Relaxed surfaces of LiNi5N6Ca6 (P2/m)

Miller indices refer to the conventional cell with roughly a = 8.0 Å, b = 6.8 Å, c = 5.0 Å, beta = 109.7°. A slab's termination, or an adsorbate's site, needn't be the most stable one. Unless it was free, the lattice is the bulk crystal's, which may come from another functional.

A (010) slab (24 Ca, 4 Li, 24 N and 20 Ni atoms, net moment 1 μB), relaxed in PBEsol with the first 30 atoms held:
72
Lattice="8.084 0 0 -3.5376 9.4538 0 0 0 28.6877" pbc="T T F"
Ni 0 0 12.631
N 4.042 0 12.631
N 0.772 1.561 12.631
Ni 4.785 1.591 12.631
Ni 1.53 3.135 12.631
N 5.543 3.166 12.631
Ni -1.769 4.727 12.631
N 2.273 4.727 12.631
N -0.997 6.288 12.631
Ni 3.016 6.318 12.631
Ni -0.239 7.862 12.631
N 3.775 7.892 12.631
Ca 2.443 0.756 14.345
Ca -0.884 2.363 14.343
Ca 3.873 3.971 14.345
Ca 0.674 5.483 14.345
Ca -2.653 7.09 14.343
Ca 2.104 8.698 14.345
Li 0 0 16.047
N 6.37 0.836 16.047
Ni 4.768 1.626 16.047
N 3.158 2.363 16.047
Ni 1.547 3.101 16.047
N -0.055 3.891 16.047
Li -1.769 4.727 16.047
N 4.601 5.563 16.047
Ni 2.999 6.353 16.047
N 1.389 7.09 16.047
Ni -0.222 7.828 16.047
N -1.824 8.617 16.047
Ca 3.45 4.1 7.667
Ca -2.545 7.137 7.684
Ca 1.915 8.808 7.684
Li 0.157 0.425 8.913
Li 6.336 4.402 8.955
N 4.614 5.522 9.047
Ni 3.016 6.434 9.13
N 6.275 0.811 9.222
Ni 4.771 1.725 9.171
N 3.175 2.418 9.223
N 1.412 7.166 9.222
Ni -0.218 7.851 9.232
Ni 1.564 3.076 9.331
N -1.853 8.552 9.276
N 0.014 3.759 9.429
Ca 0.66 5.5 10.832
Ca 2.469 0.739 10.851
Ca 7.157 2.312 10.938
Ca 3.895 4.004 10.944
Ca 5.406 7.075 10.923
Ca 2.147 8.711 10.949
Ca 2.399 0.769 17.695
Ca -0.857 2.359 17.695
Ca 0.682 5.481 17.695
Ca -2.627 7.073 17.817
Ca 2.074 8.707 17.829
Ca 3.865 3.978 17.85
N 3.955 0.05 19.445
Ni 4.75 1.613 19.42
N 5.607 3.145 19.37
Ni -1.636 4.676 19.41
N -0.93 6.272 19.423
Ni 2.994 6.361 19.395
N 3.776 7.882 19.378
Ni 4.542 9.412 19.416
N 0.738 1.567 19.501
N 2.225 4.79 19.474
Ni -0.28 7.896 19.467
Ni 1.454 3.206 19.562
Ca 7.037 2.205 20.931
Ca 2.429 0.86 20.953
Ca 0.714 5.678 20.968

A (010) slab (24 Ca, 4 Li, 24 N and 20 Ni atoms), relaxed in PBEsol with the first 36 atoms held:
72
Lattice="8.084 0 0 -3.5376 9.4538 0 0 0 26.9737" pbc="T T F"
Li 0 0 10.926
N 6.37 0.836 10.926
Ni 4.768 1.626 10.926
N 3.158 2.363 10.926
Ni 1.547 3.101 10.926
N -0.055 3.891 10.926
Li -1.769 4.727 10.926
N 4.601 5.563 10.926
Ni 2.999 6.353 10.926
N 1.389 7.09 10.926
Ni -0.222 7.828 10.926
N -1.824 8.617 10.926
Ca 2.443 0.756 12.629
Ca -0.884 2.363 12.631
Ca 3.873 3.971 12.629
Ca 0.674 5.483 12.629
Ca -2.653 7.09 12.631
Ca 2.104 8.698 12.629
Ni 0 0 14.343
N 4.042 0 14.343
N 0.772 1.561 14.343
Ni 4.785 1.591 14.343
Ni 1.53 3.135 14.343
N 5.543 3.166 14.343
Ni -1.769 4.727 14.343
N 2.273 4.727 14.343
N -0.997 6.288 14.343
Ni 3.016 6.318 14.343
Ni -0.239 7.862 14.343
N 3.775 7.892 14.343
Ca 2.443 0.756 16.057
Ca -0.884 2.363 16.055
Ca 3.873 3.971 16.057
Ca 0.674 5.483 16.057
Ca -2.653 7.09 16.055
Ca 2.104 8.698 16.057
N 4.042 0 7.556
N 0.77 1.565 7.628
Ni 4.783 1.586 7.589
Ni 1.532 3.141 7.589
N 5.545 3.161 7.628
N 2.273 4.727 7.556
N -0.999 6.292 7.628
Ni 3.014 6.313 7.589
Ni -0.237 7.868 7.589
N 3.776 7.888 7.628
Ni 0 0 7.652
Ni -1.769 4.727 7.652
Ca 2.439 0.752 9.158
Ca -0.884 2.363 9.169
Ca 3.876 3.975 9.158
Ca 0.67 5.479 9.158
Ca -2.653 7.09 9.169
Ca 2.107 8.702 9.158
Li 0 0 17.692
Li -1.769 4.727 17.692
N 6.404 0.819 17.807
N 3.158 2.363 17.808
N -0.089 3.908 17.807
N 4.635 5.546 17.807
N 1.389 7.09 17.808
N -1.858 8.635 17.807
Ni 4.774 1.619 17.851
Ni 1.542 3.108 17.851
Ni 3.005 6.346 17.851
Ni -0.227 7.835 17.851
Ca 2.421 0.735 19.346
Ca -0.884 2.363 19.346
Ca 3.894 3.992 19.346
Ca 0.652 5.462 19.346
Ca -2.653 7.09 19.346
Ca 2.125 8.719 19.346

A (22-1) slab (36 Ca, 6 Li, 36 N and 30 Ni atoms, net moment 1.9 μB), relaxed in PBEsol with the first 39 atoms held:
108
Lattice="10.4901 0 0 -3.5036 9.9883 0 0 0 29.913" pbc="T T F"
N 0.011 6.065 12.435
N 6.992 6.003 12.494
N 3.482 5.94 12.553
Ca 5.257 2.219 13.708
Ca 8.743 2.18 13.743
Li 0 4.674 13.74
Ni 7.025 4.711 13.705
Ca -1.74 7.206 13.7
Ca 1.747 7.169 13.737
N -1.752 9.669 13.74
Ni 0.004 9.683 13.726
N 1.752 9.682 13.727
Ni 3.493 9.669 13.74
Ca 1.74 2.143 13.78
Ni 3.465 4.638 13.774
Ca 5.233 7.13 13.771
N 5.235 9.655 13.753
Ni 6.982 9.654 13.754
N 7.008 3.409 14.927
N -0.011 3.283 15.044
N 3.498 3.346 14.986
Li 6.997 2.018 16.232
Ni 3.532 2.054 16.197
Ca 5.257 4.549 16.192
Ca 8.743 4.512 16.229
N -1.742 7.025 16.219
Ni 0 7.012 16.232
N 1.742 6.998 16.245
Ni 3.489 6.997 16.246
N 5.245 7.012 16.232
Ni 7.001 7.026 16.218
Ca 1.747 9.511 16.235
Ca -1.74 9.551 16.2
Ni -0.028 1.981 16.266
Ca 1.74 4.473 16.263
Ca 5.233 9.475 16.272
N 3.514 0.752 17.419
N 6.986 0.627 17.536
N 0.005 0.689 17.478
N 7.092 1.377 7.841
N 3.225 1.323 7.922
Ca 5.188 2.464 8.496
Ca 8.614 2.721 8.712
Ca 1.752 7.643 8.664
Ca 1.858 2.83 8.766
N -1.758 5.093 8.789
Ni 0.002 5.142 8.817
N 5.234 5.082 8.813
Ni 6.973 5.088 8.825
N 1.755 5.235 8.825
Ca 5.267 7.515 8.813
Ni -0.207 9.922 8.848
Ni 3.641 9.977 8.782
Li 0.272 0.07 8.883
Ni 3.503 5.184 8.855
Ca -1.751 7.447 8.88
N 3.503 8.626 9.936
N 0 8.607 9.996
N 7.003 8.585 10.009
Ni 0.001 2.314 11.104
N 1.745 2.346 11.217
Ni 3.494 2.333 11.221
N 5.244 2.33 11.186
Ni 6.993 2.345 11.193
N 8.741 2.352 11.187
Ca 8.753 4.88 11.24
Li 3.461 7.248 11.206
Ni 0.05 7.349 11.214
Ca 5.256 9.829 11.233
Ca 1.759 9.875 11.18
Ca 5.234 4.777 11.277
Ca 1.746 4.865 11.286
Ni 6.963 7.285 11.269
Ca -1.743 9.8 11.307
Ca 5.249 1.835 18.699
Ca 8.733 1.8 18.722
Ca 1.766 1.909 18.675
N 5.252 4.349 18.748
N 8.743 4.327 18.744
Ni 3.507 4.364 18.745
Ca -1.758 6.856 18.726
Ca 5.26 6.878 18.721
Ni 7.015 9.405 18.705
Ni 0.004 4.347 18.776
N 1.755 4.368 18.779
Ni 6.994 4.354 18.802
Ca 1.733 6.815 18.794
Ni 3.446 9.339 18.765
Li 0.03 9.393 18.758
N 3.492 8.099 19.999
N 7.002 8.135 19.974
N 0.001 7.997 20.058
Ni 3.501 1.576 21.116
Ca 8.827 4.012 21.139
Ni 3.608 6.776 21.143
Ca 5.254 9.243 21.119
N 5.244 1.523 21.161
Ni 6.994 1.596 21.166
N 8.752 1.643 21.19
Ni 0.021 1.68 21.154
N 1.765 1.677 21.152
Ca 5.169 3.967 21.239
Ni -0.399 6.728 21.222
Li 7.168 6.725 21.204
Ca -1.757 9.232 21.162
Ca 1.813 4.204 21.295
Ca 1.722 9.065 21.306
N 3.613 5.342 22.01

A (110) slab (36 Ca, 6 Li, 36 N and 30 Ni atoms, net moment 0.3 μB), relaxed in PBEsol:
108
Lattice="10.094 0 0 2.8332 10.1987 0 0 0 30.2379" pbc="T T F"
N 1.969 5.428 7.774
Li 4.729 0.64 7.87
Ca 7.639 7.543 7.944
Ca 2.621 7.558 7.878
Ni 2.811 4.078 8.291
N 6.413 9.465 8.431
N 11.435 9.378 8.599
Ca 2.218 1.182 8.833
Ca 7.757 1.299 8.885
N 3.886 2.971 9.031
Ni 7.856 4.712 9.121
Ni 5.163 8.405 9.138
Ni 10.113 8.427 9.178
N 8.884 3.353 9.403
Ca 10.441 5.374 9.394
Ca 5.066 5.284 9.553
Ni 5.078 2.169 9.951
N 3.925 7.435 9.955
N 8.886 7.417 9.95
Ni 10.069 2.381 10.188
Ca 2.674 9.492 10.539
Ca 7.682 9.501 10.528
Ni 7.609 6.41 10.675
Ni 2.698 6.504 10.834
N 6.26 1.323 10.897
N 1.175 1.398 10.987
Ca 2.554 3.459 11.287
Ca 7.466 3.412 11.462
N 11.488 5.578 11.635
N 6.351 5.565 11.663
Ni 2.386 0.436 11.788
Ni 7.443 0.392 11.772
Ca 5.164 7.629 12.082
Ca 10.213 7.603 12.075
Li 10.054 4.528 12.401
Li 4.988 4.667 12.614
N 11.498 9.648 12.607
N 6.444 9.683 12.606
Ca 4.89 1.551 13.037
Ca 9.915 1.541 13.074
N 3.647 3.613 13.444
Ni 2.64 8.714 13.434
Ni 7.682 8.746 13.421
N 8.704 3.642 13.488
Ca 2.478 5.727 13.818
Ca 7.556 5.746 13.834
Ni 2.358 2.687 14.265
Ni 7.411 2.72 14.319
N 3.855 7.776 14.263
N 8.896 7.807 14.252
Ca 5.173 9.877 14.7
Ca 10.246 9.894 14.689
N 1.107 1.768 15.119
N 6.154 1.768 15.119
Ni 5.05 6.846 15.114
Ni 10.091 6.888 15.124
Ca 4.895 3.84 15.549
Ca 9.968 3.856 15.538
Ni 4.897 0.815 15.919
Ni 9.95 0.848 15.973
N 6.245 5.927 15.986
N 11.286 5.958 15.975
Ca 2.569 8.006 16.42
Ca 7.585 7.987 16.404
Ni 2.407 5.02 16.804
Ni 7.459 4.988 16.817
N 6.436 10.092 16.75
N 11.494 10.121 16.794
Ca 2.392 1.994 17.163
Ca 7.418 1.984 17.2
N 3.643 4.086 17.631
N 8.697 4.051 17.632
Li 10.153 9.067 17.623
Li 5.087 9.206 17.837
Ca 4.928 6.131 18.163
Ca 9.977 6.105 18.156
Ni 9.921 3.099 18.45
Ni 4.865 3.143 18.466
N 3.653 8.156 18.603
N 8.79 8.169 18.574
Ca 4.842 0.123 18.776
Ca 9.754 0.077 18.951
N 1.039 2.138 19.251
N 6.048 2.212 19.341
Ni 2.349 7.23 19.403
Ni 7.532 7.324 19.563
Ca 2.373 4.242 19.698
Ca 7.459 4.233 19.71
Ni 2.239 1.154 20.05
Ni 7.23 1.366 20.287
N 6.255 6.317 20.288
N 11.216 6.299 20.283
Ca 10.075 8.45 20.685
N 3.423 0.182 20.835
Ca 4.7 8.36 20.844
Ni 5.028 5.307 21.059
Ni 9.978 5.329 21.1
Ni 7.285 9.022 21.117
N 8.422 0.564 21.206
Ca 4.551 2.237 21.353
Ca 10.089 2.353 21.405
N 3.706 4.356 21.639
N 8.728 4.269 21.807
Ni 12.33 9.656 21.947
Ca 7.502 6.191 22.294
Li 7.579 2.896 22.368
Ca 2.426 6.176 22.359
N 3.078 8.306 22.464

A (100) slab (24 Ca, 4 Li, 24 N and 20 Ni atoms), relaxed in PBEsol with the first 28 atoms held:
72
Lattice="6.833 0 0 0 10.094 0 0 0 30.1205" pbc="T T F"
N 0 1.449 12.457
N 3.416 4.025 12.499
N 0 6.496 12.457
N 3.416 9.072 12.499
Ca 1.704 0.31 13.769
Ca 5.129 0.31 13.769
Li 0 2.833 13.769
Ni 3.416 2.833 13.769
Ca 1.704 5.357 13.769
Ca 5.129 5.357 13.769
Li 0 7.88 13.769
Ni 3.416 7.88 13.769
N 3.416 1.641 15.039
N 3.416 6.688 15.039
N 0 4.217 15.081
N 0 9.264 15.081
Ni 3.416 0.433 16.301
Ni 0 0.471 16.305
Ca 1.703 2.981 16.322
Ca 5.13 2.981 16.322
Ni 0 5.518 16.305
Ni 3.416 5.48 16.301
Ca 1.703 8.028 16.322
Ca 5.13 8.028 16.322
N 0 1.726 17.555
N 3.416 4.25 17.555
N 0 6.773 17.555
N 3.416 9.297 17.555
N 5.743 1.467 7.998
N 1.09 6.513 7.999
Ca 1.164 0.545 8.607
Ni 4.169 2.043 8.623
Ca 2.051 4.504 8.626
Ca 5.669 5.592 8.607
Ni 2.664 7.089 8.622
Ca 4.783 9.552 8.626
Ni 6.425 2.87 8.751
Ni 0.407 7.917 8.751
N 3.177 1.268 9.831
N 3.656 6.315 9.831
N 0.102 4.025 9.949
N 6.731 9.073 9.949
Ni 3.293 0.119 11.165
Ca 5.108 2.652 11.218
Ni 3.54 5.166 11.165
Ca 1.726 7.699 11.217
Ni 6.738 0.138 11.258
Ca 1.7 2.636 11.28
Ni 0.095 5.184 11.258
Ca 5.133 7.683 11.28
Ni 3.435 2.983 18.744
Ni 3.398 8.03 18.744
Ca 1.659 0.375 18.826
Ca 5.136 0.401 18.774
Ca 1.697 5.448 18.774
Ca 5.174 5.422 18.826
Ni 0.103 2.902 18.894
Ni 6.73 7.949 18.894
N 3.426 1.792 19.985
N 3.407 6.839 19.985
N 0.131 4.065 20.279
N 6.702 9.112 20.279
Ni 3.132 0.606 21.23
Ca 5.271 2.601 21.218
Ni 3.7 5.653 21.23
Ca 1.561 7.647 21.219
Ca 2.134 3.308 21.376
Ca 4.698 8.355 21.377
Li 0.786 0.013 21.691
Li 6.047 5.06 21.691
N 4.206 4.306 22.127
N 2.626 9.354 22.127
